Relaxed structures from a DFT study of an As vacancy near the interface of Al2O3 on cation-terminated In0.5Ga0.5As(001)

They can include metastable forms and reference structures, such as a clean host or a free molecule. Learned potentials proposed many of the starting structures, and made any amorphous part.

A periodic cell (Al58As47Ga28H2In28O98, charge +1), relaxed in HSE06:
261
Lattice="11.849 0 0 0 11.7451 0 0.4268 0.5867 31.418" pbc="T T T"
In 0.598 0.263 0.036
In 6.544 5.724 0.02
In 11.421 6.763 0.29
O 7.947 10.825 0.257
Ga 3.055 3.278 0.365
In 6.242 0.442 0.59
Ga 2.96 9.203 0.928
Ga 8.975 9.388 0.895
As 4.61 4.711 1.622
As 10.345 4.702 1.587
As 7.607 7.49 1.741
As 1.833 1.663 1.845
As 1.622 7.423 1.823
As 10.686 10.751 1.906
As 4.545 10.638 1.978
In 6.03 2.747 2.709
In 0.125 3.157 3.057
Ga 3.171 6.006 3.218
Ga 8.887 5.982 3.218
In 6.011 8.917 3.253
In 0.141 8.993 3.35
Ga 3.075 0.22 3.423
Ga 9.416 11.679 3.677
As 7.531 4.338 4.474
As 1.726 4.563 4.622
As 4.538 1.718 4.68
As 4.41 7.518 4.734
As 10.329 7.452 4.669
As 7.646 10.39 4.735
As 10.437 1.812 4.756
As 1.729 10.445 4.811
In 6.054 5.921 6.028
Ga 3.113 3.141 6.128
In 0.146 6.044 6.129
In 0.143 0.219 6.224
In 6.063 0.204 6.172
Ga 8.944 3.169 6.166
Ga 9.006 8.91 6.199
Ga 3.09 8.994 6.247
As 1.751 1.697 7.638
As 7.647 1.664 7.647
As 4.447 4.596 7.613
As 10.366 4.602 7.605
As 7.589 7.442 7.579
As 1.694 7.523 7.646
As 4.477 10.475 7.65
As 10.356 10.456 7.613
Ga 3.095 0.204 9.104
Ga 9.009 0.181 9.104
In 6.037 3.14 9.104
In 11.953 3.134 9.1
Ga 3.084 6.064 9.085
Ga 9.008 6.065 9.077
In 6.044 8.96 9.09
In 11.945 9.006 9.106
As 1.685 4.641 10.548
As 1.684 10.498 10.545
As 7.631 10.453 10.548
As 4.443 1.682 10.569
As 10.375 1.651 10.572
As 7.638 4.63 10.555
As 4.446 7.506 10.569
As 10.36 7.521 10.565
In 6.079 0.234 12.017
Ga 3.054 3.178 11.993
Ga 9.012 3.17 12.008
Ga 3.032 8.991 11.968
Ga 8.984 8.982 12.023
In 6.072 6.088 12.078
In 11.967 6.092 12.078
In 11.966 11.947 12.078
As 4.418 10.465 13.356
As 1.673 1.78 13.482
As 7.64 1.76 13.481
As 4.432 4.611 13.483
As 10.378 4.602 13.533
As 1.679 7.607 13.543
As 10.333 10.44 13.485
As 7.663 7.548 13.573
Ga 3.098 11.986 14.752
Ga 3.074 6.09 14.928
In 6.005 9.105 14.897
Ga 9.008 11.993 14.88
In 5.988 3.156 15.002
In 11.949 3.192 15.093
Ga 9.037 6.034 15.055
In 11.828 8.968 15.059
As 1.616 10.686 16.206
As 4.509 1.46 16.343
As 7.465 10.743 16.301
As 4.51 7.541 16.38
As 10.375 1.568 16.474
As 7.649 4.528 16.516
As 1.772 4.694 16.481
As 10.395 7.419 16.669
Ga 2.912 9.042 17.413
Ga 8.766 9.093 17.494
Ga 3.08 2.912 17.64
In 6.433 6.433 17.795
In 0.438 0.506 17.988
Ga 8.879 2.808 17.987
O 1.53 8.004 18.157
In 6.097 0.392 18.276
In 0.503 6.192 18.285
O 7.385 8.154 18.391
O 1.624 2.137 18.594
O 7.843 1.504 18.923
O 4.342 3.358 18.952
H 9.664 3.686 19.004
O 2.836 10.024 19.08
O 8.763 10.158 19.108
O 3.38 6.048 19.521
O 4.363 0.725 19.604
Al 1.364 8.994 19.585
Al 7.233 9.306 19.745
O 5.747 10.274 19.659
O 0.727 4.646 19.76
Al 4.583 4.864 19.796
O 6.08 5.846 19.79
O 11.522 9.365 19.84
O 11.664 11.786 19.907
Al 1.172 2.982 20.076
Al 10.201 10.655 20.109
Al 4.055 10.812 20.133
O 11.813 6.993 20.465
Al 4.4 2.277 20.574
Al 8.039 1.513 20.741
O 11.496 2.522 20.847
O 6.3 2.253 20.899
O 2.288 8.355 20.949
Al 3.114 6.846 20.999
O 9.6 0.516 21.09
O 2.625 2.968 21.088
Al 0.478 5.547 21.237
O 7.212 8.238 21.195
Al 11.028 8.369 21.334
O 4.771 4.063 21.388
Al 6.222 6.739 21.351
O 9.612 9.569 21.406
O 8.6 3.131 21.496
Al 11.463 0.839 21.571
O 3.2 10.671 21.784
Al 6.743 3.734 21.902
O 7.383 11.987 21.929
Al 10.325 3.312 21.956
O 2.139 5.697 21.994
O 4.575 6.955 21.981
O 4.335 1.241 22.175
O 10.98 4.947 22.227
O 1.263 0.974 22.378
Al 3.101 4.12 22.433
O 6.957 5.482 22.365
O 9.909 7.423 22.465
Al 8.515 8.591 22.495
O 0.357 9.072 22.525
Al 2.173 9.297 22.456
Al 6.017 1.146 22.601
Al 9.025 11.533 22.789
Al 2.89 12.161 22.801
O 10.908 11.477 22.983
O 11.03 2.43 23.316
O 6.555 2.75 23.352
Al 10.287 6.058 23.475
O 1.636 3.789 23.597
O 2.922 8.157 23.612
O 4.175 4.799 23.718
O 8.582 10.008 23.66
Al 1.033 2.114 23.774
Al 3.849 6.617 23.782
O 7.632 7.737 23.848
Al 11.818 10.255 23.802
O 8.908 1.194 23.945
Al 7.284 6.038 24.055
O 1.796 10.366 24.055
O 8.963 5.233 24.269
O 6.224 0.526 24.373
O 2.814 1.322 24.351
O 11.74 6.406 24.45
Al 7.406 1.824 24.555
Al 1.19 5.165 24.674
O 5.304 6.881 24.735
Al 10.332 1.776 24.942
Al 2.402 9.009 25.07
Al 8.196 9.005 25.1
O 12.115 1.523 25.247
O 2.618 6.042 25.201
O 11.025 9.616 25.238
Al 5.051 4.674 25.258
O 6.801 4.837 25.264
O 6.38 9.615 25.403
O 9.472 7.646 25.601
Al 11.387 7.813 25.711
Al 8.557 4.211 25.75
Al 6.12 11.303 25.845
Al 3.718 1.48 25.863
O 10.273 3.455 25.878
Al 5.406 8.235 25.879
O 7.888 2.565 26.014
O 4.562 3.088 26.026
O 1.238 8.371 26.201
O 3.725 8.815 26.201
O 9.783 0.578 26.305
O 1.08 4.384 26.274
O 4.613 11.848 26.521
O 8.599 9.795 26.701
Al 10.298 10.578 26.695
Al 0.741 1.089 26.838
Al 2.615 5.28 26.916
O 4.498 5.416 26.894
O 2.422 1.457 27.129
Al 11.516 3.73 27.13
O 11.107 6.596 27.086
Al 9.34 6.747 27.103
O 6.537 7.589 27.127
O 12.11 11.218 27.073
O 6.991 12.095 27.232
O 8.637 5.159 27.284
Al 8.485 1.362 27.392
Al 2.608 8.184 27.578
Al 4.752 3.692 27.79
O 11.602 2.124 27.898
O 1.911 6.563 27.959
Al 5.559 6.41 28.128
Al 7.631 8.999 28.061
O 10.816 9.527 28.233
O 2.987 4.021 28.251
O 4.164 7.649 28.407
Al 5.555 12.028 28.422
O 4.85 2.072 28.474
O 8.604 2.759 28.506
O 6.146 4.674 28.525
Al 12.113 6.296 28.464
O 8.833 7.607 28.497
O 6.039 9.862 28.506
Al 12.23 10.451 28.618
Al 3.18 1.552 28.741
Al 7.892 4.295 28.701
O 12.032 4.538 28.736
O 1.94 9.535 28.715
O 9.302 12.162 28.862
O 3.834 11.697 29.133
Al 10.699 1.401 29.286
Al 5.208 8.625 29.441
Al 1.71 3.86 29.515
Al 9.965 8.59 29.486
O 8.429 9.665 29.577
O 11.388 7.223 29.712
O 11.886 11.808 29.748
O 6.182 7.172 29.754
Al 3.02 10.374 29.836
O 1.958 2.124 29.852
Al 8.145 11.342 29.911
O 6.585 12.188 29.946
O 8.353 4.834 30.392
O 4.165 9.304 30.648
O 10.668 2.484 30.682
H 4.494 3.001 30.927
O 2.086 4.716 30.957
Ga 9.851 4.004 31.132
O 10.458 8.925 31.194
O 2.188 10.822 31.303

A periodic cell (Al58As47Ga28H2In28O98, charge -1), relaxed in HSE06:
261
Lattice="11.849 0 0 0 11.7451 0 0.4268 0.5867 31.418" pbc="T T T"
In 6.554 5.593 0.064
O 7.939 10.724 0.14
In 0.51 0.176 0.17
In 6.376 0.561 0.298
Ga 3.152 3.214 0.446
In 11.355 6.722 0.389
Ga 9.003 9.394 0.895
Ga 3.089 9.324 0.985
As 10.182 4.741 1.614
As 4.791 4.524 1.791
As 7.618 7.523 1.764
As 1.755 1.761 1.887
As 1.681 7.551 1.853
As 4.692 10.894 1.919
As 10.506 10.955 1.983
In 0.071 3.406 3.051
In 6.596 2.753 3.152
Ga 3.265 6.064 3.2
In 6.115 9.105 3.236
Ga 9.075 6.156 3.256
In 0.152 9.22 3.329
Ga 3.161 0.428 3.397
Ga 8.893 0.594 3.393
As 1.791 4.67 4.644
As 10.45 1.952 4.749
As 7.694 4.661 4.697
As 4.47 7.672 4.689
As 10.405 7.678 4.732
As 7.708 10.576 4.736
As 4.603 1.869 4.754
As 1.816 10.611 4.782
In 0.157 0.368 6.142
In 0.208 6.183 6.106
In 6.082 6.155 6.099
In 6.077 0.277 6.196
Ga 3.15 3.266 6.168
Ga 9.072 3.328 6.231
Ga 3.13 9.111 6.214
Ga 9.057 9.122 6.204
As 1.769 1.796 7.65
As 4.492 4.741 7.644
As 7.661 7.632 7.633
As 10.419 10.624 7.637
As 7.69 1.784 7.651
As 10.463 4.764 7.674
As 1.747 7.646 7.657
As 4.492 10.569 7.692
Ga 3.111 0.311 9.107
Ga 9.044 0.32 9.108
In 0.162 3.243 9.12
In 6.082 3.251 9.093
Ga 3.12 6.181 9.1
Ga 9.052 6.201 9.097
In 0.131 9.125 9.09
In 6.079 9.086 9.125
As 4.475 1.792 10.575
As 10.411 1.771 10.602
As 1.733 4.746 10.584
As 7.677 4.736 10.571
As 4.481 7.613 10.602
As 10.405 7.648 10.595
As 1.712 10.594 10.571
As 7.675 10.575 10.578
In 6.1 0.337 12.017
Ga 3.089 3.265 12.005
Ga 9.036 3.267 12.02
Ga 3.052 9.079 11.98
Ga 9.01 9.087 12.036
In 11.981 0.289 12.082
In 6.096 6.171 12.083
In 11.99 6.184 12.081
As 4.444 10.55 13.366
As 7.664 1.844 13.502
As 1.698 1.855 13.497
As 4.462 4.692 13.509
As 10.355 10.529 13.517
As 10.403 4.69 13.553
As 7.691 7.626 13.59
As 1.703 7.682 13.568
Ga 3.11 0.302 14.755
Ga 9.014 0.323 14.898
Ga 3.085 6.151 14.941
In 6.012 9.165 14.894
In 6.004 3.22 15.011
In 11.961 3.253 15.093
Ga 9.051 6.103 15.066
In 11.835 9.024 15.064
As 1.631 10.731 16.215
As 4.523 1.512 16.347
As 7.478 10.787 16.316
As 4.522 7.598 16.39
As 10.384 1.636 16.494
As 7.669 4.575 16.532
As 1.785 4.739 16.497
As 10.41 7.471 16.687
Ga 2.909 9.075 17.42
Ga 8.763 9.121 17.501
Ga 3.072 2.937 17.639
In 6.424 6.458 17.797
In 0.423 0.522 17.986
Ga 8.881 2.854 18.011
O 1.537 8.025 18.167
In 6.098 0.415 18.266
In 0.504 6.21 18.301
O 7.39 8.169 18.4
O 1.619 2.145 18.591
O 7.85 1.525 18.93
O 4.339 3.356 18.958
H 9.642 3.724 19.052
O 2.829 10.043 19.101
O 8.754 10.171 19.125
O 3.356 6.031 19.528
O 4.367 0.72 19.606
Al 1.37 9.012 19.595
O 5.738 10.262 19.681
O 0.707 4.631 19.767
Al 4.574 4.861 19.804
O 6.063 5.85 19.79
Al 7.227 9.307 19.759
O 11.521 9.355 19.854
O 11.656 11.777 19.91
Al 1.156 2.971 20.077
Al 10.2 10.643 20.118
Al 4.06 10.81 20.146
O 11.797 6.971 20.466
Al 4.393 2.273 20.57
Al 8.039 1.497 20.743
O 6.296 2.235 20.909
O 11.485 2.505 20.858
Al 3.089 6.828 21.006
O 2.28 8.346 20.956
O 9.598 0.499 21.104
O 2.612 2.942 21.081
Al 0.451 5.523 21.246
O 7.199 8.22 21.199
Al 11.022 8.348 21.337
O 4.757 4.042 21.388
Al 6.206 6.721 21.358
O 9.602 9.546 21.407
O 8.59 3.108 21.514
Al 11.449 0.82 21.585
O 3.197 10.653 21.801
Al 6.739 3.704 21.924
O 7.375 11.953 21.907
Al 10.313 3.287 21.973
O 2.116 5.673 21.998
O 4.555 6.918 21.98
O 4.328 1.231 22.167
O 10.956 4.924 22.241
O 1.25 0.942 22.374
Al 3.076 4.088 22.428
O 6.932 5.452 22.367
O 9.901 7.396 22.457
Al 8.506 8.557 22.489
O 0.348 9.042 22.527
Al 2.165 9.276 22.476
Al 6.013 1.117 22.584
Al 9.011 11.495 22.792
Al 2.886 12.154 22.788
O 10.895 11.436 22.993
O 11.01 2.382 23.322
O 6.55 2.706 23.367
Al 10.246 6.038 23.492
O 1.605 3.744 23.572
O 2.921 8.124 23.611
O 4.147 4.744 23.72
O 8.56 9.967 23.658
Al 1.016 2.067 23.783
Al 3.823 6.566 23.789
O 7.644 7.681 23.836
Al 11.798 10.206 23.82
O 8.878 1.156 23.945
Al 7.217 6.003 24.073
O 1.772 10.307 24.083
O 6.198 0.462 24.33
O 2.79 1.285 24.343
O 8.928 5.176 24.259
O 11.711 6.362 24.449
Al 7.373 1.758 24.583
Al 1.154 5.117 24.653
O 5.321 6.828 24.685
Al 10.309 1.709 24.955
Al 2.383 8.94 25.085
Al 8.19 8.934 25.092
O 12.093 1.439 25.237
O 2.567 6.014 25.162
O 10.986 9.541 25.231
Al 5.024 4.583 25.253
O 6.772 4.758 25.253
O 6.357 9.523 25.357
O 9.468 7.549 25.599
Al 8.544 4.146 25.725
Al 11.374 7.747 25.739
Al 6.084 11.207 25.776
Al 3.684 1.4 25.867
O 10.261 3.385 25.904
Al 5.392 8.154 25.877
O 7.882 2.506 26.04
O 4.546 2.997 25.999
O 1.066 4.303 26.232
O 1.213 8.323 26.217
O 3.71 8.71 26.206
O 9.745 0.501 26.282
O 4.57 11.735 26.457
O 8.568 9.694 26.69
Al 10.258 10.496 26.701
Al 0.715 0.991 26.829
O 4.423 5.368 26.824
Al 2.568 5.218 26.896
O 2.388 1.369 27.12
O 11.109 6.495 27.097
Al 9.349 6.642 27.102
O 6.509 7.463 27.098
O 12.078 11.124 27.063
O 6.947 12.016 27.126
Al 11.54 3.648 27.154
O 8.606 5.063 27.265
Al 8.422 1.266 27.396
Al 2.591 8.105 27.605
Al 4.677 3.599 27.765
O 11.569 2.018 27.881
O 1.879 6.494 27.943
Al 7.603 8.848 28.046
Al 5.476 6.354 28.136
O 2.953 3.948 28.212
O 10.792 9.416 28.195
Al 5.493 11.9 28.331
O 4.789 1.969 28.425
O 4.126 7.578 28.444
O 6.007 9.716 28.423
O 6.016 4.625 28.453
Al 12.094 6.213 28.514
O 8.828 7.478 28.491
O 8.275 2.668 28.629
Al 12.223 10.313 28.596
Al 7.738 4.332 28.654
O 12.082 4.451 28.727
O 1.932 9.433 28.742
Al 3.125 1.45 28.758
O 9.278 12.076 28.782
O 3.782 11.582 29.059
Al 10.769 1.18 29.278
Al 9.968 8.485 29.495
Al 5.2 8.552 29.473
O 8.418 9.53 29.513
Al 1.748 3.802 29.556
O 11.395 7.184 29.736
O 11.943 11.651 29.732
O 6.165 7.089 29.756
Al 8.122 11.19 29.829
O 6.555 11.984 29.771
O 1.917 2.055 29.862
Al 2.989 10.308 29.875
O 8.108 4.669 30.357
O 10.395 2.249 30.581
Ga 8.649 2.793 30.626
O 4.192 9.294 30.671
O 2.264 4.687 30.927
H 4.559 2.869 31.013
O 10.482 8.943 31.169
O 2.243 10.854 31.347

A periodic cell (Al58As47Ga28H2In28O98, charge -2, net moment 1 μB), relaxed in HSE06:
261
Lattice="11.849 0 0 0 11.7451 0 0.4268 0.5867 31.418" pbc="T T T"
In 5.205 0.682 0.063
In 6.415 5.66 0.061
In 0.485 0.099 0.163
O 8.125 10.864 0.209
In 11.323 6.66 0.327
Ga 2.555 3.509 0.582
Ga 2.937 9.185 0.916
Ga 9.034 9.375 0.927
In 7.847 1.037 1.334
As 4.564 4.419 1.639
As 10.186 4.68 1.625
As 7.58 7.494 1.74
As 1.587 7.405 1.797
As 1.653 1.653 1.925
As 4.48 10.702 1.964
As 10.659 10.742 2.066
Ga 3.182 5.946 3.099
In 11.81 3.227 3.159
In 6.05 8.996 3.238
Ga 8.823 5.976 3.302
In 0.191 8.995 3.386
Ga 9.024 0.221 3.498
Ga 3.147 0.386 3.499
As 4.687 1.984 4.52
As 7.4 4.339 4.476
As 1.719 4.578 4.626
As 4.397 7.533 4.652
As 10.313 7.505 4.69
As 10.346 1.803 4.819
As 7.617 10.423 4.807
As 1.764 10.517 4.805
In 6.076 5.977 6
In 5.963 0.323 6.071
Ga 3.147 3.09 6.068
Ga 8.881 3.286 6.135
In 0.135 6.069 6.102
In 0.111 0.256 6.185
Ga 3.104 9.014 6.197
Ga 8.982 8.952 6.208
As 1.734 1.716 7.633
As 7.614 1.7 7.623
As 4.418 4.647 7.581
As 10.362 4.643 7.625
As 7.578 7.484 7.618
As 1.692 7.556 7.629
As 4.474 10.519 7.626
As 10.342 10.501 7.624
In 6.012 3.185 9.045
Ga 3.076 0.223 9.069
Ga 8.978 0.236 9.069
In 11.951 3.161 9.072
Ga 3.078 6.09 9.054
Ga 9 6.097 9.074
In 6.037 9.02 9.066
In 11.938 9.038 9.071
As 1.68 4.669 10.549
As 1.675 10.518 10.547
As 4.43 1.717 10.552
As 10.361 1.69 10.569
As 7.622 4.647 10.553
As 4.437 7.548 10.559
As 10.358 7.561 10.572
As 7.626 10.494 10.556
In 11.95 0.229 12.049
In 6.064 0.275 11.99
Ga 3.048 3.2 11.971
Ga 8.999 3.196 11.993
In 6.061 6.119 12.045
Ga 3.024 9.014 11.953
Ga 8.978 9.018 12.009
In 11.96 6.119 12.057
As 4.411 10.493 13.351
As 1.666 1.796 13.477
As 7.634 1.781 13.485
As 4.427 4.638 13.477
As 10.371 4.628 13.534
As 1.676 7.624 13.547
As 10.326 10.47 13.493
As 7.659 7.567 13.57
Ga 3.087 12.002 14.743
Ga 3.068 6.105 14.919
In 5.998 9.124 14.874
Ga 8.999 12.018 14.878
In 5.981 3.179 14.983
Ga 9.028 6.053 15.046
In 11.823 8.985 15.044
In 11.944 3.209 15.073
As 1.609 10.699 16.213
As 4.507 1.477 16.336
As 7.462 10.749 16.303
As 4.508 7.56 16.374
As 10.372 1.592 16.478
As 7.64 4.541 16.518
As 1.768 4.703 16.48
As 10.394 7.434 16.669
Ga 2.908 9.052 17.407
Ga 8.766 9.102 17.492
Ga 3.075 2.92 17.632
In 6.422 6.446 17.789
In 0.423 0.514 17.99
Ga 8.874 2.829 17.984
O 1.54 8.003 18.165
In 6.097 0.4 18.257
In 0.496 6.197 18.279
O 7.39 8.157 18.394
O 1.627 2.135 18.596
O 7.85 1.506 18.919
O 4.338 3.354 18.952
H 9.648 3.704 19.014
O 2.843 10.024 19.089
O 8.769 10.161 19.113
O 3.384 6.041 19.524
O 4.367 0.718 19.601
Al 1.379 8.995 19.59
Al 7.239 9.304 19.749
O 5.749 10.262 19.673
O 0.729 4.642 19.759
Al 4.589 4.858 19.797
O 6.08 5.846 19.788
O 11.538 9.363 19.849
O 11.665 11.786 19.917
Al 1.173 2.979 20.075
Al 10.211 10.65 20.116
Al 4.065 10.806 20.139
O 11.812 6.982 20.466
Al 4.404 2.27 20.571
Al 8.041 1.501 20.735
O 11.495 2.518 20.838
O 6.305 2.24 20.889
Al 3.119 6.835 21.004
O 2.293 8.345 20.955
O 9.601 0.505 21.095
O 2.623 2.959 21.092
Al 0.478 5.536 21.239
O 7.221 8.224 21.19
Al 11.039 8.359 21.338
O 4.777 4.046 21.381
Al 6.221 6.731 21.356
O 9.618 9.546 21.397
O 8.603 3.117 21.49
Al 11.458 0.844 21.592
O 3.211 10.655 21.792
Al 6.742 3.715 21.902
O 7.382 11.963 21.91
Al 10.325 3.303 21.954
O 2.139 5.683 21.987
O 4.577 6.952 21.981
O 4.341 1.225 22.163
O 10.982 4.934 22.228
O 1.27 0.957 22.376
Al 3.091 4.11 22.44
O 6.961 5.462 22.352
O 9.927 7.409 22.471
Al 8.525 8.568 22.489
O 0.365 9.062 22.527
Al 2.179 9.282 22.468
Al 6.023 1.122 22.597
Al 9.021 11.513 22.79
Al 2.899 12.151 22.804
O 10.906 11.449 22.978
O 11.028 2.378 23.288
O 6.568 2.719 23.342
Al 10.304 6.047 23.494
O 1.628 3.774 23.607
O 2.907 8.131 23.622
O 8.58 9.983 23.648
O 4.177 4.787 23.698
Al 1.042 2.092 23.779
Al 3.821 6.59 23.814
O 7.634 7.708 23.826
Al 11.826 10.242 23.809
O 8.896 1.163 23.948
Al 7.302 6.011 24.044
O 1.805 10.348 24.061
O 8.974 5.204 24.249
O 6.218 0.49 24.349
O 2.824 1.313 24.345
O 11.76 6.377 24.46
Al 7.391 1.795 24.571
Al 1.206 5.135 24.733
O 5.296 6.851 24.731
Al 10.324 1.739 24.948
Al 2.408 8.992 25.088
Al 8.192 8.972 25.092
O 12.109 1.468 25.224
O 6.809 4.825 25.247
O 2.639 5.989 25.234
O 11.033 9.594 25.233
Al 5.05 4.699 25.251
O 6.371 9.576 25.359
O 9.481 7.617 25.572
Al 11.401 7.797 25.723
O 10.276 3.42 25.84
Al 8.559 4.197 25.752
Al 6.128 11.26 25.827
Al 3.734 1.49 25.867
Al 5.407 8.202 25.892
O 7.895 2.557 26.004
O 4.641 3.065 25.955
O 1.247 8.344 26.209
O 3.731 8.782 26.203
O 9.776 0.558 26.314
O 1.079 4.325 26.309
O 4.612 11.823 26.496
O 8.592 9.774 26.671
Al 10.294 10.557 26.694
Al 0.781 1.058 26.818
O 4.516 5.399 26.892
Al 2.631 5.134 27.042
O 2.433 1.491 27.1
Al 11.481 3.691 27.126
O 11.127 6.619 27.089
Al 9.36 6.748 27.103
O 6.56 7.541 27.092
O 12.129 11.192 27.052
O 6.988 12.091 27.17
O 8.676 5.155 27.264
Al 8.468 1.364 27.411
Al 2.61 8.121 27.595
Al 4.86 3.685 27.734
O 11.614 2.076 27.862
O 1.911 6.487 27.98
Al 5.581 6.401 28.14
Al 7.616 8.987 28.053
O 3.127 3.824 28.22
O 10.806 9.52 28.207
Al 5.456 12.054 28.311
O 4.932 2.082 28.425
O 4.159 7.603 28.404
O 5.989 9.801 28.384
O 8.573 2.78 28.492
O 6.195 4.691 28.493
Al 12.101 6.254 28.492
O 8.834 7.616 28.478
Al 0.403 10.402 28.595
Al 3.118 1.931 28.737
Al 7.936 4.343 28.737
O 11.82 4.521 28.698
O 1.986 9.539 28.684
O 9.28 12.208 28.892
O 3.751 11.889 29.136
Al 10.764 1.329 29.27
Al 5.189 8.625 29.417
Al 9.957 8.593 29.489
O 8.401 9.688 29.537
O 6.186 7.196 29.738
O 11.408 7.25 29.699
O 11.874 11.724 29.736
Al 3.03 10.486 29.795
O 6.494 12.06 29.827
O 1.818 2.127 29.928
Al 8.115 11.357 29.936
Al 0.72 3.52 30.024
O 8.291 4.887 30.404
O 11.018 2.638 30.498
O 4.185 9.401 30.593
O 1.545 4.668 31.047
H 4.454 2.554 31.132
O 10.448 8.914 31.181
O 2.175 10.801 31.282
Ga 9.398 3.644 31.405
